Relaxed structures from a DFT study of NHN adsorbed on Ir(211)

They can include metastable forms and reference structures, such as a clean host or a free molecule. Learned potentials proposed many of the starting structures, and made any amorphous part.

A slab (HIr72N2), relaxed in rev-vdW-DF2 with the first 36 atoms held:
75
Lattice="10.5678 0 0 -2.1136 10.3543 0 0 0 25" pbc="T T F"
Ir 9.511 0.863 6
Ir 7.397 2.589 6
Ir 5.284 4.314 6
Ir 3.17 6.04 6
Ir 1.057 7.766 6
Ir -1.057 9.492 6
Ir 3.523 0 6.788
Ir 1.409 1.726 6.788
Ir -0.705 3.451 6.788
Ir 7.75 5.177 6.788
Ir 5.636 6.903 6.788
Ir 3.523 8.629 6.788
Ir 5.988 0.863 7.575
Ir 3.875 2.589 7.575
Ir 1.761 4.314 7.575
Ir -0.352 6.04 7.575
Ir 8.102 7.766 7.575
Ir 5.988 9.492 7.575
Ir 0 0 8.363
Ir 8.454 1.726 8.363
Ir 6.341 3.451 8.363
Ir 4.227 5.177 8.363
Ir 2.114 6.903 8.363
Ir 0 8.629 8.363
Ir 2.466 0.863 9.151
Ir 0.352 2.589 9.151
Ir 8.806 4.314 9.151
Ir 6.693 6.04 9.151
Ir 4.579 7.766 9.151
Ir 2.466 9.492 9.151
Ir 7.045 0 9.938
Ir 4.932 1.726 9.938
Ir 2.818 3.451 9.938
Ir 0.705 5.177 9.938
Ir -1.409 6.903 9.938
Ir 7.045 8.629 9.938
Ir 9.498 0.845 10.722
Ir 7.38 2.571 10.718
Ir 5.27 4.295 10.721
Ir 3.156 6.024 10.72
Ir 1.037 7.746 10.719
Ir -1.072 9.47 10.719
Ir 1.39 1.703 11.461
Ir 9.846 3.429 11.459
Ir 7.733 5.154 11.453
Ir 5.616 6.877 11.457
Ir 3.498 8.603 11.457
Ir 1.388 10.334 11.454
Ir 5.988 0.872 12.253
Ir 3.869 2.602 12.262
Ir 1.778 4.317 12.262
Ir -0.333 6.033 12.277
Ir 8.112 7.768 12.26
Ir 5.994 9.5 12.256
Ir 0.003 0.002 13.149
Ir 8.454 1.729 13.146
Ir 4.22 5.171 13.137
Ir 2.112 6.897 13.138
Ir 0.002 8.631 13.145
Ir 6.341 3.452 13.15
Ir 2.458 0.837 13.776
Ir 0.332 2.567 13.779
Ir 8.779 4.303 13.772
Ir 6.673 6.028 13.777
Ir 4.573 7.76 13.776
Ir 2.453 9.476 13.777
Ir 4.882 1.644 14.495
Ir 9.082 6.837 14.502
Ir 6.985 8.555 14.501
Ir 4.864 10.286 14.499
Ir 2.777 3.396 14.6
Ir 0.616 5.153 14.566
N 2.402 4.066 16.358
N 1.432 4.884 16.375
H 1.231 5.35 17.273

A slab (HIr72N2), relaxed in rev-vdW-DF2 with the first 36 atoms held:
75
Lattice="10.5678 0 0 -2.1136 10.3543 0 0 0 25" pbc="T T F"
Ir 9.511 0.863 6
Ir 7.397 2.589 6
Ir 5.284 4.314 6
Ir 3.17 6.04 6
Ir 1.057 7.766 6
Ir -1.057 9.492 6
Ir 3.523 0 6.788
Ir 1.409 1.726 6.788
Ir -0.705 3.451 6.788
Ir 7.75 5.177 6.788
Ir 5.636 6.903 6.788
Ir 3.523 8.629 6.788
Ir 5.988 0.863 7.575
Ir 3.875 2.589 7.575
Ir 1.761 4.314 7.575
Ir -0.352 6.04 7.575
Ir 8.102 7.766 7.575
Ir 5.988 9.492 7.575
Ir 0 0 8.363
Ir 8.454 1.726 8.363
Ir 6.341 3.451 8.363
Ir 4.227 5.177 8.363
Ir 2.114 6.903 8.363
Ir 0 8.629 8.363
Ir 2.466 0.863 9.151
Ir 0.352 2.589 9.151
Ir 8.806 4.314 9.151
Ir 6.693 6.04 9.151
Ir 4.579 7.766 9.151
Ir 2.466 9.492 9.151
Ir 7.045 0 9.938
Ir 4.932 1.726 9.938
Ir 2.818 3.451 9.938
Ir 0.705 5.177 9.938
Ir -1.409 6.903 9.938
Ir 7.045 8.629 9.938
Ir 9.493 0.844 10.718
Ir 7.386 2.568 10.716
Ir 5.27 4.297 10.719
Ir 3.152 6.024 10.716
Ir 1.041 7.744 10.718
Ir -1.072 9.472 10.72
Ir 1.388 1.703 11.456
Ir 9.847 3.425 11.457
Ir 7.73 5.149 11.46
Ir 5.612 6.877 11.461
Ir 3.5 8.607 11.457
Ir 1.391 10.329 11.456
Ir 3.878 2.593 12.248
Ir 5.986 0.881 12.268
Ir 1.782 4.314 12.273
Ir -0.341 6.042 12.26
Ir 8.107 7.772 12.257
Ir 5.989 9.502 12.259
Ir 8.454 1.726 13.144
Ir 6.344 3.453 13.128
Ir 4.228 5.181 13.126
Ir 2.115 6.902 13.143
Ir 10.565 0.002 13.154
Ir 0.003 8.627 13.154
Ir 2.432 0.821 13.761
Ir 0.341 2.574 13.774
Ir 8.798 4.303 13.78
Ir 6.691 6.037 13.781
Ir 4.57 7.756 13.78
Ir 2.454 9.476 13.774
Ir 0.65 5.099 14.504
Ir 9.109 6.827 14.501
Ir 6.981 8.563 14.501
Ir 4.863 10.286 14.503
Ir 4.885 1.664 14.572
Ir 2.771 3.392 14.572
N 4.074 2.839 15.974
N 4.241 3.147 17.156
H 5.054 2.647 17.571

A slab (HIr72N2), relaxed in rev-vdW-DF2 with the first 36 atoms held:
75
Lattice="10.5678 0 0 -2.1136 10.3543 0 0 0 25" pbc="T T F"
Ir 9.511 0.863 6
Ir 7.397 2.589 6
Ir 5.284 4.314 6
Ir 3.17 6.04 6
Ir 1.057 7.766 6
Ir -1.057 9.492 6
Ir 3.523 0 6.788
Ir 1.409 1.726 6.788
Ir -0.705 3.451 6.788
Ir 7.75 5.177 6.788
Ir 5.636 6.903 6.788
Ir 3.523 8.629 6.788
Ir 5.988 0.863 7.575
Ir 3.875 2.589 7.575
Ir 1.761 4.314 7.575
Ir -0.352 6.04 7.575
Ir 8.102 7.766 7.575
Ir 5.988 9.492 7.575
Ir 0 0 8.363
Ir 8.454 1.726 8.363
Ir 6.341 3.451 8.363
Ir 4.227 5.177 8.363
Ir 2.114 6.903 8.363
Ir 0 8.629 8.363
Ir 2.466 0.863 9.151
Ir 0.352 2.589 9.151
Ir 8.806 4.314 9.151
Ir 6.693 6.04 9.151
Ir 4.579 7.766 9.151
Ir 2.466 9.492 9.151
Ir 7.045 0 9.938
Ir 4.932 1.726 9.938
Ir 2.818 3.451 9.938
Ir 0.705 5.177 9.938
Ir -1.409 6.903 9.938
Ir 7.045 8.629 9.938
Ir 9.498 0.842 10.713
Ir 7.385 2.574 10.701
Ir 5.266 4.297 10.713
Ir 3.151 6.027 10.715
Ir 1.042 7.748 10.717
Ir -1.066 9.47 10.715
Ir 1.397 1.696 11.454
Ir 9.84 3.421 11.461
Ir 7.724 5.148 11.461
Ir 5.61 6.885 11.454
Ir 3.501 8.606 11.458
Ir 1.391 10.329 11.458
Ir 5.978 0.851 12.231
Ir 3.886 2.589 12.252
Ir 1.766 4.326 12.256
Ir -0.374 6.014 12.284
Ir 8.112 7.773 12.256
Ir 5.986 9.502 12.252
Ir 10.562 0.004 13.12
Ir 4.232 5.173 13.12
Ir 2.121 6.908 13.145
Ir 0.003 8.637 13.145
Ir 8.499 1.694 13.177
Ir 6.301 3.489 13.177
Ir 2.466 0.849 13.783
Ir 0.406 2.571 13.788
Ir 6.665 6.089 13.788
Ir 4.566 7.763 13.783
Ir 2.444 9.464 13.78
Ir 8.83 4.343 13.882
Ir 2.78 3.384 14.504
Ir 0.69 5.101 14.509
Ir 9.087 6.874 14.509
Ir 6.987 8.578 14.504
Ir 4.87 1.687 14.561
N 7.533 2.755 14.594
Ir 4.906 10.287 14.561
N 6.791 1.846 15.422
H 6.956 2.048 16.418
